Relaxed structures from a DFT study of interstitial H at the Frank partial of interstitial type in Si (Fd-3m)

They can include metastable forms and reference structures, such as a clean host or a free molecule. Learned potentials proposed many of the starting structures, and made any amorphous part.

The defect in the dipole's cell (HSi624, charge -3), relaxed in r2SCAN:
625
Lattice="20.0514 -20.3168 -0.0005 20.2121 20.3168 -0.0013 0 0 15.3992" pbc="T T T"
Si 25.346 -12.393 0.019
Si 18.626 -9.755 0.018
Si 14.086 -9.151 0.005
Si 20.877 -9.011 0.037
Si 14.12 -6.758 0.043
Si 25.56 6.763 0.034
Si 18.803 9.021 0.035
Si 25.591 9.155 -0.001
Si 21.055 9.764 0.014
Si 14.335 12.405 0.019
Si 25.362 -10.05 0.055
Si 27.648 -9.517 0.098
Si 27.648 -7.136 0.11
Si 20.907 -6.659 0.075
Si 29.916 -6.556 0.129
Si 23.187 -5.973 0.093
Si 16.352 -5.89 0.065
Si 23.234 -3.597 0.131
Si 16.376 -3.51 0.115
Si 11.802 -2.802 0.118
Si 18.651 -2.736 0.122
Si 21.033 2.743 0.118
Si 27.889 2.792 0.089
Si 23.309 3.516 0.104
Si 16.45 3.61 0.134
Si 23.328 5.895 0.058
Si 16.494 5.985 0.095
Si 9.77 6.564 0.128
Si 18.774 6.67 0.072
Si 12.035 7.148 0.115
Si 12.034 9.53 0.098
Si 14.32 10.061 0.056
Si 29.924 -4.164 0.173
Si 25.518 -2.888 0.155
Si 25.533 -0.467 0.234
Si 18.706 -0.364 0.185
Si 20.978 0.372 0.179
Si 14.164 2.902 0.164
Si 9.752 4.168 0.174
Si 27.824 0.264 0.311
Si 14.175 0.483 0.277
Si 11.919 -0.289 0.422
Si 8.307 -1.344 1.474
Si 31.426 1.367 1.508
Si 6.02 -1.142 1.6
Si 33.706 1.157 1.634
Si 33.749 -1.108 1.672
Si 5.954 1.12 1.659
Si 3.844 1.951 1.744
Si 22.095 18.343 1.736
Si 19.751 -19.148 1.763
Si 17.545 -15.991 1.844
Si 6.406 -4.782 1.84
Si 8.521 -3.641 1.841
Si 35.854 -1.943 1.752
Si 37.819 1.982 1.753
Si 31.172 3.658 1.847
Si 33.285 4.791 1.846
Si 22.142 16 1.835
Si 19.948 19.156 1.757
Si 24.109 -16.064 1.87
Si 19.741 -15.202 1.859
Si 26.433 -13.252 1.943
Si 13.049 -13.199 1.872
Si 19.735 -12.87 1.9
Si 15.233 -12.222 1.892
Si 21.972 -12.145 1.92
Si 15.244 -9.862 1.927
Si 10.787 -9.568 1.893
Si 17.476 -9.013 1.947
Si 10.863 -7.197 1.887
Si 33.325 -4.724 1.896
Si 35.625 -4.243 1.871
Si 6.354 4.739 1.897
Si 28.814 7.202 1.889
Si 22.204 9.022 1.941
Si 28.887 9.572 1.892
Si 24.436 9.87 1.921
Si 17.71 12.156 1.918
Si 24.451 12.23 1.885
Si 19.948 12.88 1.896
Si 26.636 13.206 1.866
Si 13.249 13.266 1.944
Si 19.944 15.212 1.855
Si 28.733 -10.437 2.026
Si 21.995 -9.809 1.959
Si 24.272 -9.182 1.982
Si 30.997 -7.493 2.037
Si 24.298 -6.819 2.014
Si 17.501 -6.651 1.986
Si 26.58 -6.198 2.038
Si 12.966 -6.013 1.971
Si 19.764 -5.882 2.003
Si 12.972 -3.582 2.033
Si 19.802 -3.518 2.043
Si 15.223 -2.724 2.046
Si 24.465 2.727 2.033
Si 19.881 3.528 2.039
Si 26.722 3.577 2.009
Si 19.916 5.891 2
Si 26.713 6.012 1.96
Si 13.104 6.213 2.043
Si 22.18 6.659 1.979
Si 15.385 6.832 2.017
Si 8.686 7.5 2.038
Si 15.409 9.195 1.982
Si 17.687 9.82 1.957
Si 10.95 10.447 2.028
Si 26.619 -3.791 2.072
Si 28.899 -3.145 2.127
Si 22.089 -2.793 2.058
Si 22.126 -0.417 2.107
Si 24.398 0.333 2.142
Si 17.566 0.427 2.116
Si 17.594 2.802 2.061
Si 10.788 3.159 2.134
Si 13.066 3.807 2.079
Si 15.304 -0.331 2.173
Si 28.834 -0.704 2.366
Si 10.878 0.722 2.422
Si 8.831 -0.071 3.335
Si 30.86 0.086 3.35
Si 5.045 -1.937 3.548
Si 32.536 -1.579 3.584
Si 7.156 1.592 3.577
Si 34.661 1.945 3.584
Si 20.76 -18.345 3.693
Si 2.891 -1.166 3.651
Si 36.85 -1.142 3.678
Si 2.846 1.149 3.671
Si 36.813 1.174 3.669
Si 18.935 18.353 3.688
Si 20.82 -16.001 3.779
Si 23.038 -15.264 3.799
Si 16.445 -15.223 3.774
Si 16.402 -12.899 3.813
Si 23.065 -12.95 3.842
Si 18.619 -12.097 3.829
Si 11.933 -10.229 3.819
Si 9.713 -6.543 3.802
Si 5.2 -4.228 3.756
Si 9.746 -4.158 3.789
Si 32.245 -3.866 3.821
Si 7.439 3.879 3.818
Si 29.944 4.159 3.794
Si 34.488 4.236 3.764
Si 29.965 6.545 3.804
Si 32.087 7.725 3.8
Si 25.591 9.153 3.848
Si 27.742 10.231 3.817
Si 21.063 12.106 3.824
Si 27.806 12.593 3.796
Si 23.28 12.909 3.805
Si 16.617 12.96 3.841
Si 23.241 15.232 3.765
Si 16.645 15.275 3.799
Si 18.865 16.01 3.776
Si 25.346 -12.392 3.869
Si 25.362 -10.049 3.905
Si 18.626 -9.755 3.868
Si 27.648 -9.517 3.947
Si 14.086 -9.151 3.855
Si 20.878 -9.011 3.887
Si 14.12 -6.758 3.892
Si 20.908 -6.659 3.924
Si 23.188 -5.974 3.943
Si 16.352 -5.89 3.914
Si 23.328 5.894 3.907
Si 16.494 5.985 3.944
Si 18.774 6.67 3.921
Si 25.56 6.76 3.882
Si 18.803 9.021 3.885
Si 12.034 9.528 3.949
Si 21.054 9.765 3.863
Si 14.32 10.062 3.906
Si 14.335 12.406 3.869
Si 27.647 -7.134 3.961
Si 29.913 -6.551 3.975
Si 29.93 -4.154 4.019
Si 23.234 -3.598 3.98
Si 16.375 -3.51 3.964
Si 25.521 -2.892 4.005
Si 11.802 -2.802 3.968
Si 18.65 -2.736 3.971
Si 18.705 -0.365 4.031
Si 20.978 0.372 4.022
Si 21.032 2.743 3.966
Si 27.884 2.803 3.952
Si 14.163 2.902 4.013
Si 23.309 3.515 3.952
Si 16.449 3.61 3.983
Si 9.752 4.167 4.024
Si 9.771 6.564 3.978
Si 12.036 7.147 3.966
Si 25.518 -0.472 4.104
Si 14.174 0.483 4.125
Si 27.785 0.286 4.233
Si 11.918 -0.289 4.271
Si 8.308 -1.344 5.324
Si 31.373 1.338 5.36
Si 6.021 -1.142 5.45
Si 33.728 -1.113 5.521
Si 5.957 1.12 5.508
Si 33.663 1.149 5.477
Si 19.744 -19.148 5.615
Si 35.84 -1.942 5.599
Si 3.848 1.951 5.594
Si 37.807 1.981 5.607
Si 22.097 18.343 5.586
Si 19.951 19.156 5.607
Si 24.11 -16.064 5.72
Si 17.543 -15.992 5.694
Si 19.74 -15.203 5.709
Si 13.044 -13.204 5.723
Si 19.733 -12.871 5.75
Si 15.229 -12.225 5.742
Si 10.787 -9.569 5.743
Si 10.864 -7.197 5.736
Si 6.406 -4.781 5.689
Si 35.623 -4.243 5.722
Si 8.521 -3.641 5.691
Si 31.164 3.639 5.699
Si 6.355 4.739 5.747
Si 33.278 4.784 5.697
Si 28.818 7.196 5.739
Si 28.889 9.568 5.741
Si 24.45 12.232 5.733
Si 19.949 12.879 5.746
Si 26.636 13.208 5.715
Si 19.944 15.212 5.705
Si 22.142 15.999 5.685
Si 26.433 -13.252 5.793
Si 21.971 -12.146 5.769
Si 15.242 -9.865 5.777
Si 21.994 -9.81 5.809
Si 24.271 -9.184 5.832
Si 17.474 -9.015 5.796
Si 17.5 -6.652 5.835
Si 12.966 -6.013 5.82
Si 33.324 -4.725 5.753
Si 19.915 5.891 5.848
Si 26.711 6.016 5.812
Si 22.178 6.659 5.827
Si 22.204 9.022 5.79
Si 15.409 9.195 5.832
Si 17.687 9.82 5.807
Si 24.435 9.873 5.767
Si 17.71 12.156 5.768
Si 13.248 13.265 5.794
Si 28.733 -10.438 5.876
Si 30.994 -7.488 5.886
Si 24.296 -6.821 5.865
Si 26.578 -6.201 5.889
Si 19.763 -5.884 5.852
Si 26.616 -3.794 5.924
Si 12.971 -3.583 5.882
Si 19.801 -3.52 5.892
Si 22.087 -2.794 5.907
Si 15.223 -2.724 5.896
Si 24.458 2.731 5.885
Si 17.593 2.802 5.909
Si 19.879 3.528 5.887
Si 26.714 3.584 5.869
Si 13.067 3.806 5.929
Si 13.104 6.212 5.893
Si 15.385 6.832 5.866
Si 8.686 7.5 5.888
Si 10.949 10.449 5.877
Si 28.896 -3.148 5.98
Si 22.111 -0.418 5.954
Si 15.303 -0.331 6.022
Si 24.374 0.337 5.998
Si 17.564 0.427 5.963
Si 10.788 3.159 5.984
Si 28.811 -0.71 6.257
Si 10.879 0.721 6.272
Si 8.832 -0.071 7.186
Si 30.84 0.08 7.24
Si 5.046 -1.937 7.398
Si 32.526 -1.58 7.441
Si 7.158 1.592 7.428
Si 34.62 1.937 7.435
Si 20.763 -18.346 7.539
Si 2.893 -1.166 7.5
Si 36.845 -1.142 7.522
Si 2.849 1.149 7.518
Si 36.783 1.173 7.515
Si 18.932 18.354 7.533
Si 20.819 -16.002 7.628
Si 23.037 -15.265 7.648
Si 16.441 -15.226 7.624
Si 5.201 -4.228 7.605
Si 9.746 -4.158 7.638
Si 34.482 4.232 7.614
Si 27.806 12.593 7.644
Si 23.241 15.231 7.615
Si 18.864 16.01 7.626
Si 23.064 -12.951 7.691
Si 16.399 -12.902 7.663
Si 25.345 -12.394 7.718
Si 18.616 -12.099 7.678
Si 11.933 -10.23 7.669
Si 18.624 -9.757 7.718
Si 14.085 -9.152 7.704
Si 20.875 -9.013 7.737
Si 14.119 -6.759 7.741
Si 9.713 -6.543 7.651
Si 32.238 -3.867 7.677
Si 7.44 3.88 7.668
Si 29.946 4.149 7.653
Si 29.967 6.537 7.656
Si 25.554 6.771 7.728
Si 32.085 7.724 7.651
Si 18.803 9.021 7.735
Si 25.588 9.16 7.695
Si 21.055 9.764 7.713
Si 27.743 10.231 7.665
Si 21.063 12.106 7.674
Si 14.335 12.405 7.72
Si 23.281 12.908 7.655
Si 16.617 12.961 7.691
Si 16.644 15.276 7.651
Si 25.361 -10.051 7.755
Si 27.647 -9.52 7.797
Si 27.644 -7.139 7.811
Si 20.905 -6.662 7.774
Si 29.91 -6.553 7.825
Si 23.184 -5.977 7.792
Si 16.351 -5.891 7.764
Si 23.23 -3.601 7.829
Si 16.374 -3.511 7.813
Si 11.802 -2.802 7.817
Si 18.648 -2.737 7.82
Si 21.028 2.744 7.815
Si 27.876 2.805 7.809
Si 23.303 3.519 7.803
Si 16.449 3.61 7.832
Si 23.324 5.898 7.756
Si 16.494 5.985 7.794
Si 9.771 6.564 7.828
Si 18.774 6.67 7.771
Si 12.036 7.148 7.815
Si 12.034 9.529 7.798
Si 14.32 10.061 7.755
Si 29.923 -4.157 7.877
Si 25.516 -2.894 7.858
Si 18.698 -0.365 7.878
Si 20.966 0.372 7.869
Si 14.164 2.902 7.863
Si 9.753 4.168 7.874
Si 25.492 -0.472 7.951
Si 14.175 0.483 7.976
Si 11.919 -0.289 8.121
Si 27.746 0.29 8.099
Si 8.308 -1.345 9.174
Si 6.021 -1.142 9.301
Si 33.628 1.155 9.342
Si 31.328 1.312 9.284
Si 35.845 -1.94 9.447
Si 33.737 -1.108 9.364
Si 5.957 1.12 9.358
Si 3.848 1.951 9.443
Si 37.806 1.979 9.442
Si 22.095 18.343 9.433
Si 19.743 -19.148 9.455
Si 17.541 -15.994 9.542
Si 6.406 -4.782 9.539
Si 8.521 -3.641 9.541
Si 33.275 4.786 9.546
Si 22.142 15.999 9.534
Si 19.948 19.156 9.453
Si 24.11 -16.064 9.57
Si 19.738 -15.205 9.557
Si 26.433 -13.253 9.642
Si 13.046 -13.204 9.573
Si 19.731 -12.873 9.599
Si 15.229 -12.224 9.592
Si 21.968 -12.149 9.619
Si 15.242 -9.864 9.626
Si 10.787 -9.569 9.592
Si 17.474 -9.015 9.646
Si 10.863 -7.197 9.586
Si 33.323 -4.726 9.606
Si 35.621 -4.241 9.572
Si 31.171 3.627 9.556
Si 6.355 4.738 9.597
Si 28.816 7.198 9.587
Si 22.204 9.022 9.641
Si 28.888 9.569 9.589
Si 24.435 9.872 9.619
Si 17.71 12.156 9.618
Si 24.451 12.231 9.584
Si 19.949 12.88 9.595
Si 26.636 13.207 9.565
Si 13.248 13.265 9.644
Si 19.944 15.212 9.554
Si 28.732 -10.438 9.726
Si 21.99 -9.814 9.659
Si 24.266 -9.19 9.682
Si 30.994 -7.49 9.735
Si 24.289 -6.829 9.714
Si 17.499 -6.652 9.685
Si 26.567 -6.212 9.737
Si 12.966 -6.013 9.67
Si 19.762 -5.884 9.702
Si 12.971 -3.583 9.732
Si 19.799 -3.521 9.741
Si 15.223 -2.724 9.746
Si 24.453 2.733 9.733
Si 19.879 3.528 9.739
Si 26.704 3.607 9.713
Si 19.915 5.891 9.699
Si 26.703 6.029 9.655
Si 13.104 6.213 9.743
Si 22.178 6.66 9.679
Si 15.385 6.832 9.716
Si 8.686 7.5 9.738
Si 15.409 9.195 9.682
Si 17.687 9.82 9.657
Si 10.949 10.449 9.726
Si 26.606 -3.811 9.775
Si 28.873 -3.155 9.833
Si 22.084 -2.795 9.757
Si 22.095 -0.418 9.8
Si 24.349 0.338 9.841
Si 17.565 0.427 9.815
Si 17.593 2.802 9.76
Si 10.788 3.159 9.834
Si 13.067 3.806 9.779
Si 15.304 -0.331 9.873
Si 28.775 -0.72 10.067
Si 10.879 0.722 10.122
Si 8.832 -0.071 11.036
Si 5.044 -1.937 11.247
Si 30.792 -0.006 11.175
Si 32.552 -1.585 11.28
Si 2.89 -1.166 11.349
Si 7.157 1.592 11.278
Si 34.644 1.94 11.273
Si 20.759 -18.346 11.384
Si 36.848 -1.141 11.371
Si 2.845 1.149 11.366
Si 36.801 1.175 11.358
Si 18.933 18.355 11.382
Si 20.818 -16.002 11.478
Si 23.036 -15.266 11.498
Si 16.442 -15.225 11.473
Si 23.063 -12.951 11.541
Si 16.401 -12.901 11.512
Si 18.617 -12.099 11.528
Si 11.933 -10.229 11.518
Si 9.713 -6.544 11.501
Si 5.2 -4.228 11.455
Si 9.746 -4.158 11.489
Si 32.239 -3.866 11.527
Si 7.439 3.88 11.518
Si 29.942 4.152 11.499
Si 34.485 4.233 11.461
Si 29.964 6.538 11.503
Si 32.085 7.724 11.499
Si 25.589 9.157 11.548
Si 27.742 10.231 11.515
Si 21.063 12.106 11.523
Si 27.806 12.593 11.494
Si 23.281 12.908 11.505
Si 16.617 12.962 11.54
Si 23.241 15.231 11.465
Si 16.645 15.276 11.499
Si 18.865 16.011 11.475
Si 25.345 -12.394 11.568
Si 25.36 -10.052 11.605
Si 18.624 -9.757 11.567
Si 27.646 -9.52 11.647
Si 14.085 -9.151 11.554
Si 20.875 -9.014 11.586
Si 14.119 -6.759 11.591
Si 20.904 -6.662 11.624
Si 23.183 -5.978 11.642
Si 16.352 -5.89 11.614
Si 27.862 2.812 11.634
Si 23.325 5.897 11.607
Si 16.494 5.985 11.644
Si 18.774 6.669 11.622
Si 25.556 6.767 11.583
Si 18.803 9.021 11.585
Si 12.034 9.53 11.648
Si 21.055 9.764 11.563
Si 14.319 10.062 11.606
Si 14.335 12.406 11.57
Si 27.644 -7.139 11.66
Si 29.91 -6.551 11.671
Si 29.919 -4.157 11.727
Si 23.229 -3.602 11.679
Si 16.375 -3.511 11.664
Si 25.513 -2.896 11.706
Si 11.802 -2.802 11.667
Si 18.65 -2.736 11.671
Si 18.701 -0.365 11.732
Si 20.971 0.373 11.726
Si 21.029 2.744 11.667
Si 14.164 2.902 11.713
Si 23.304 3.518 11.654
Si 16.45 3.61 11.683
Si 9.753 4.168 11.724
Si 9.771 6.565 11.678
Si 12.036 7.148 11.665
Si 25.47 -0.473 11.781
Si 14.176 0.483 11.826
Si 27.693 0.308 11.907
Si 11.919 -0.289 11.972
H 30.045 -0.837 12.548
Si 8.307 -1.345 13.023
Si 6.019 -1.142 13.15
Si 31.422 1.383 13.09
Si 33.744 -1.112 13.213
Si 5.955 1.12 13.207
Si 33.692 1.152 13.191
Si 19.747 -19.148 13.306
Si 35.85 -1.942 13.298
Si 3.845 1.951 13.292
Si 37.812 1.981 13.292
Si 22.094 18.343 13.284
Si 19.947 19.156 13.304
Si 24.109 -16.064 13.42
Si 17.543 -15.992 13.392
Si 19.739 -15.205 13.407
Si 13.051 -13.194 13.422
Si 19.732 -12.872 13.449
Si 15.234 -12.219 13.441
Si 10.788 -9.569 13.442
Si 10.864 -7.197 13.436
Si 6.406 -4.782 13.389
Si 35.624 -4.242 13.421
Si 8.521 -3.641 13.391
Si 31.181 3.666 13.411
Si 6.354 4.738 13.447
Si 33.287 4.8 13.395
Si 28.816 7.199 13.435
Si 28.887 9.571 13.439
Si 24.45 12.231 13.434
Si 19.949 12.88 13.445
Si 26.636 13.207 13.415
Si 19.944 15.212 13.404
Si 22.142 15.999 13.384
Si 26.433 -13.252 13.492
Si 21.969 -12.148 13.469
Si 15.244 -9.861 13.476
Si 21.99 -9.813 13.508
Si 24.267 -9.189 13.532
Si 17.476 -9.013 13.496
Si 17.501 -6.651 13.535
Si 12.967 -6.013 13.52
Si 33.325 -4.724 13.453
Si 19.916 5.891 13.55
Si 26.71 6.018 13.51
Si 22.179 6.659 13.53
Si 22.204 9.022 13.491
Si 15.409 9.195 13.532
Si 17.687 9.82 13.507
Si 24.436 9.871 13.471
Si 17.71 12.156 13.467
Si 13.248 13.267 13.495
Si 28.733 -10.437 13.576
Si 30.995 -7.488 13.583
Si 24.29 -6.828 13.564
Si 26.569 -6.211 13.587
Si 19.764 -5.882 13.553
Si 26.603 -3.812 13.628
Si 12.972 -3.583 13.583
Si 19.802 -3.519 13.592
Si 22.087 -2.792 13.607
Si 15.224 -2.724 13.596
Si 24.459 2.73 13.583
Si 17.594 2.802 13.611
Si 19.88 3.527 13.59
Si 26.715 3.589 13.563
Si 13.067 3.806 13.629
Si 13.104 6.213 13.593
Si 15.385 6.832 13.566
Si 8.686 7.5 13.588
Si 10.949 10.45 13.576
Si 28.872 -3.177 13.691
Si 22.11 -0.416 13.657
Si 15.305 -0.331 13.724
Si 24.372 0.337 13.698
Si 17.567 0.427 13.667
Si 10.788 3.159 13.684
Si 28.913 -0.743 13.812
Si 10.878 0.722 13.972
Si 8.83 -0.071 14.885
Si 30.89 0.1 14.957
Si 5.044 -1.937 15.097
Si 32.552 -1.569 15.139
Si 7.154 1.592 15.127
Si 34.673 1.947 15.126
Si 20.759 -18.346 15.237
Si 2.889 -1.166 15.2
Si 36.85 -1.141 15.223
Si 2.845 1.149 15.217
Si 36.821 1.174 15.216
Si 18.935 18.354 15.235
Si 20.819 -16.002 15.328
Si 23.037 -15.265 15.348
Si 16.447 -15.222 15.324
Si 5.2 -4.228 15.305
Si 9.746 -4.158 15.338
Si 29.939 4.166 15.345
Si 34.491 4.237 15.311
Si 32.086 7.726 15.35
Si 27.806 12.593 15.345
Si 23.241 15.231 15.315
Si 16.646 15.275 15.348
Si 18.866 16.01 15.325
Si 23.064 -12.95 15.391
Si 16.404 -12.898 15.363
Si 18.62 -12.096 15.378
Si 11.933 -10.228 15.369
Si 9.713 -6.544 15.351
Si 32.239 -3.855 15.372
Si 7.439 3.879 15.368
Si 29.962 6.549 15.355
Si 27.742 10.231 15.365
Si 21.063 12.106 15.373
Si 23.281 12.908 15.356
Si 16.617 12.961 15.39
